Relaxed surfaces of Li2ZnSnO4 (I-4m2)

Miller indices refer to the conventional cell with roughly a = 4.2 Å, c = 9.2 Å. A slab's termination, or an adsorbate's site, needn't be the most stable one. Unless it was free, the lattice is the bulk crystal's, which may come from another functional.

A (100) slab with N added as an adsorbate (16 Li, 1 N, 32 O, 8 Sn and 8 Zn atoms, net moment 1 μB), relaxed in RPBE with the first 32 atoms held:
65
Lattice="8.5234 0 0 0 9.3936 0 0 0 20.6726" pbc="T T F"
O 2.131 4.99 5.724
O 6.393 4.99 5.724
O 2.131 9.017 5.79
O 6.393 9.017 5.79
Li 0 0.213 5.912
Li 4.262 0.213 5.912
O 0 2.512 5.916
Li 2.131 2.542 5.873
O 4.262 2.512 5.916
Li 6.393 2.542 5.873
Zn 0 4.609 5.931
Zn 4.262 4.609 5.931
O 0 6.777 5.923
O 4.262 6.777 5.923
Sn 2.131 7.023 5.934
Sn 6.393 7.023 5.934
Zn 2.131 0 8.021
Zn 6.393 0 8.021
O 0 0.295 8.021
O 4.262 0.295 8.021
O 2.131 2.248 8.021
O 6.393 2.248 8.021
Sn 0 2.348 8.021
Sn 4.262 2.348 8.021
O 0 4.402 8.021
O 4.262 4.402 8.021
Li 2.131 4.697 8.021
Li 6.393 4.697 8.021
Li 0 7.045 8.021
Li 4.262 7.045 8.021
O 2.131 7.146 8.021
O 6.393 7.146 8.021
Li 4.296 0.039 10.02
O 4.247 2.449 10.145
Zn 0.032 4.721 10.055
O 4.256 6.853 10.066
O 8.52 7.01 10.136
O 6.359 9.098 10.077
O 2.164 9.15 10.093
Li 8.482 9.275 10.076
Li 2.1 2.164 10.166
O 0.022 2.553 10.227
Li 6.436 2.616 10.21
Zn 4.213 4.69 10.186
Sn 6.377 7.034 10.198
Sn 2.134 7.08 10.205
O 2.065 5.017 10.26
O 6.477 4.954 10.272
O 6.352 2.102 12.246
Sn 4.264 2.301 12.23
Zn 2.155 9.315 12.226
Zn 6.367 9.365 12.165
O 8.489 0.15 12.349
O 2.189 1.97 12.267
O 2.205 7.271 12.285
O 6.28 7.259 12.262
O 4.302 0.238 12.438
Sn 0.017 2.221 12.379
O 4.228 4.319 12.382
Li 2.38 5.094 12.394
Li 8.439 7.437 12.441
Li 4.27 7.583 12.406
Li 6.054 5.18 12.463
N 0.388 4.401 13.069
O 7.922 5.083 13.434

A (100) slab with N added as an adsorbate (16 Li, 1 N, 32 O, 8 Sn and 8 Zn atoms, net moment 1 μB), relaxed in RPBE with the first 32 atoms held:
65
Lattice="8.5234 0 0 0 9.3936 0 0 0 20.6726" pbc="T T F"
O 2.131 4.99 5.724
O 6.393 4.99 5.724
O 2.131 9.017 5.79
O 6.393 9.017 5.79
Li 0 0.213 5.912
Li 4.262 0.213 5.912
O 0 2.512 5.916
Li 2.131 2.542 5.873
O 4.262 2.512 5.916
Li 6.393 2.542 5.873
Zn 0 4.609 5.931
Zn 4.262 4.609 5.931
O 0 6.777 5.923
O 4.262 6.777 5.923
Sn 2.131 7.023 5.934
Sn 6.393 7.023 5.934
Zn 2.131 0 8.021
Zn 6.393 0 8.021
O 0 0.295 8.021
O 4.262 0.295 8.021
O 2.131 2.248 8.021
O 6.393 2.248 8.021
Sn 0 2.348 8.021
Sn 4.262 2.348 8.021
O 0 4.402 8.021
O 4.262 4.402 8.021
Li 2.131 4.697 8.021
Li 6.393 4.697 8.021
Li 0 7.045 8.021
Li 4.262 7.045 8.021
O 2.131 7.146 8.021
O 6.393 7.146 8.021
Li 4.217 0.049 9.978
O 4.288 6.972 9.991
Li 0.039 9.373 9.988
O 4.219 2.202 10.144
Zn 4.256 4.81 10.056
Zn 0.006 4.877 10.09
O 2.108 5.046 10.089
O 6.413 5.063 10.099
O 0.005 7.072 10.143
Li 2.096 1.908 10.191
Li 6.407 1.906 10.164
O 0.004 2.136 10.192
Sn 2.171 7.106 10.229
Sn 6.382 7.123 10.213
O 2.158 9.174 10.202
O 6.366 9.213 10.187
Li 6.378 4.521 12.011
Li 2.137 4.771 12.111
O 6.335 2.317 12.18
O 2.101 2.536 12.249
Sn 4.199 2.463 12.181
Sn 8.516 2.549 12.22
O 4.32 4.48 12.19
O 8.433 4.564 12.212
O 2.452 7.001 12.269
O 6.29 7.285 12.289
Zn 6.102 9.296 12.329
Li 4.353 6.499 12.428
Li 8.324 6.925 12.559
Zn 2.439 8.997 12.599
O 4.209 0.494 12.749
O 8.16 0.5 13.079
N 0.531 8.914 13.171

A (100) slab (16 Li, 32 O, 8 Sn and 8 Zn atoms), relaxed in RPBE with the first 32 atoms held:
64
Lattice="8.5234 0 0 0 9.3936 0 0 0 20.6726" pbc="T T F"
O 2.131 4.99 5.724
O 6.393 4.99 5.724
O 2.131 9.017 5.79
O 6.393 9.017 5.79
Li 0 0.213 5.912
Li 4.262 0.213 5.912
O 0 2.512 5.916
Li 2.131 2.542 5.873
O 4.262 2.512 5.916
Li 6.393 2.542 5.873
Zn 0 4.609 5.931
Zn 4.262 4.609 5.931
O 0 6.777 5.923
O 4.262 6.777 5.923
Sn 2.131 7.023 5.934
Sn 6.393 7.023 5.934
Zn 2.131 0 8.021
Zn 6.393 0 8.021
O 0 0.295 8.021
O 4.262 0.295 8.021
O 2.131 2.248 8.021
O 6.393 2.248 8.021
Sn 0 2.348 8.021
Sn 4.262 2.348 8.021
O 0 4.402 8.021
O 4.262 4.402 8.021
Li 2.131 4.697 8.021
Li 6.393 4.697 8.021
Li 0 7.045 8.021
Li 4.262 7.045 8.021
O 2.131 7.146 8.021
O 6.393 7.146 8.021
Li 4.304 0.031 9.96
Li 8.447 9.347 10.018
Zn 4.219 4.737 10.113
O 4.259 6.865 10.109
O 2.259 9.207 10.126
O 6.299 9.184 10.141
Li 2.126 1.876 10.154
Li 6.391 2.08 10.158
O 0.014 2.264 10.155
O 4.23 2.36 10.16
Zn 0.023 4.639 10.168
O 6.499 5.03 10.174
O 2.032 5.083 10.17
Sn 2.12 7.136 10.213
Sn 6.406 7.089 10.224
O 0.005 7.254 10.167
Sn 8.501 2.249 12.239
Sn 4.289 2.464 12.231
O 6.37 2.591 12.189
Li 6.642 4.593 12.16
Li 2.028 4.794 12.196
O 2.131 1.911 12.314
O 0.141 4.24 12.348
O 4.044 4.46 12.286
O 6.325 7.194 12.292
O 2.174 7.36 12.302
Zn 2.492 9.305 12.33
Li 4.329 6.577 12.363
Li 0.042 7.638 12.355
Zn 6.263 9.218 12.383
O 8.203 0.295 12.607
O 4.432 0.5 12.737

A (100) slab with H2O added as an adsorbate (2 H, 16 Li, 33 O, 8 Sn and 8 Zn atoms), relaxed in RPBE with the first 32 atoms held:
67
Lattice="8.5234 0 0 0 9.3936 0 0 0 20.6726" pbc="T T F"
O 2.131 4.99 5.724
O 6.393 4.99 5.724
O 2.131 9.017 5.79
O 6.393 9.017 5.79
Li 0 0.213 5.912
Li 4.262 0.213 5.912
O 0 2.512 5.916
Li 2.131 2.542 5.873
O 4.262 2.512 5.916
Li 6.393 2.542 5.873
Zn 0 4.609 5.931
Zn 4.262 4.609 5.931
O 0 6.777 5.923
O 4.262 6.777 5.923
Sn 2.131 7.023 5.934
Sn 6.393 7.023 5.934
Zn 2.131 0 8.021
Zn 6.393 0 8.021
O 0 0.295 8.021
O 4.262 0.295 8.021
O 2.131 2.248 8.021
O 6.393 2.248 8.021
Sn 0 2.348 8.021
Sn 4.262 2.348 8.021
O 0 4.402 8.021
O 4.262 4.402 8.021
Li 2.131 4.697 8.021
Li 6.393 4.697 8.021
Li 0 7.045 8.021
Li 4.262 7.045 8.021
O 2.131 7.146 8.021
O 6.393 7.146 8.021
Li 4.209 0.021 9.935
O 4.281 6.927 10.043
Li 0.044 9.369 10.008
Li 6.402 1.893 10.127
Li 2.114 2.004 10.141
Zn 4.283 4.805 10.084
Zn 8.513 4.812 10.136
O 0.006 7.097 10.072
O 6.308 9.216 10.129
O 8.499 2.166 10.156
O 4.283 2.281 10.151
O 2.072 5.054 10.179
O 6.455 5.088 10.187
Sn 6.413 7.148 10.238
O 2.179 9.196 10.165
Sn 2.138 7.116 10.253
O 2.124 2.571 12.144
Li 1.988 4.523 12.076
Li 6.449 4.569 12.104
Sn 0.011 2.251 12.218
Sn 4.194 2.481 12.202
O 4.422 4.471 12.25
Zn 5.926 -0.001 12.268
O 6.367 1.99 12.276
O 8.384 4.249 12.323
O 2.436 7.241 12.302
O 6.232 7.455 12.323
Li 4.311 6.628 12.433
Zn 2.218 9.237 12.424
O 0.29 0.324 12.739
O 4.053 0.56 12.802
Li 8.005 7.859 13.095
H 1.315 6.673 13.436
H 0.19 5.598 13.599
O 0.489 6.463 13.972

A (100) slab with H2O added as an adsorbate (2 H, 16 Li, 33 O, 8 Sn and 8 Zn atoms), relaxed in RPBE with the first 32 atoms held:
67
Lattice="8.5234 0 0 0 9.3936 0 0 0 20.6726" pbc="T T F"
O 2.131 4.99 5.724
O 6.393 4.99 5.724
O 2.131 9.017 5.79
O 6.393 9.017 5.79
Li 0 0.213 5.912
Li 4.262 0.213 5.912
O 0 2.512 5.916
Li 2.131 2.542 5.873
O 4.262 2.512 5.916
Li 6.393 2.542 5.873
Zn 0 4.609 5.931
Zn 4.262 4.609 5.931
O 0 6.777 5.923
O 4.262 6.777 5.923
Sn 2.131 7.023 5.934
Sn 6.393 7.023 5.934
Zn 2.131 0 8.021
Zn 6.393 0 8.021
O 0 0.295 8.021
O 4.262 0.295 8.021
O 2.131 2.248 8.021
O 6.393 2.248 8.021
Sn 0 2.348 8.021
Sn 4.262 2.348 8.021
O 0 4.402 8.021
O 4.262 4.402 8.021
Li 2.131 4.697 8.021
Li 6.393 4.697 8.021
Li 0 7.045 8.021
Li 4.262 7.045 8.021
O 2.131 7.146 8.021
O 6.393 7.146 8.021
Li 4.262 0.051 9.998
Li -0.001 9.346 9.996
Li 6.376 1.947 10.119
Li 2.146 1.954 10.118
O 0.008 2.295 10.139
O 4.261 6.981 10.134
O 0 7.109 10.133
O 2.153 9.202 10.113
O 6.37 9.2 10.112
O 4.255 2.241 10.155
Zn 4.263 4.748 10.171
Zn 8.522 4.709 10.168
O 2.088 5.051 10.189
O 6.434 5.052 10.191
Sn 2.125 7.111 10.21
Sn 6.397 7.112 10.209
O 6.39 2.08 12.237
Sn 4.269 2.333 12.247
Sn 8.518 2.293 12.199
O 4.257 4.334 12.249
Li 2.112 4.745 12.179
Li 6.41 4.77 12.196
O 2.131 2.084 12.28
O 0.001 4.283 12.338
O 2.134 7.332 12.282
O 6.389 7.324 12.282
Li 4.261 7.405 12.337
Li 0 7.495 12.347
Zn 2.143 9.364 12.27
Zn 6.378 9.359 12.28
O 4.264 0.289 12.616
O 8.52 0.285 12.552
H 4.193 1.106 14.488
O 4.225 2.055 14.763
H 3.32 2.254 15.062
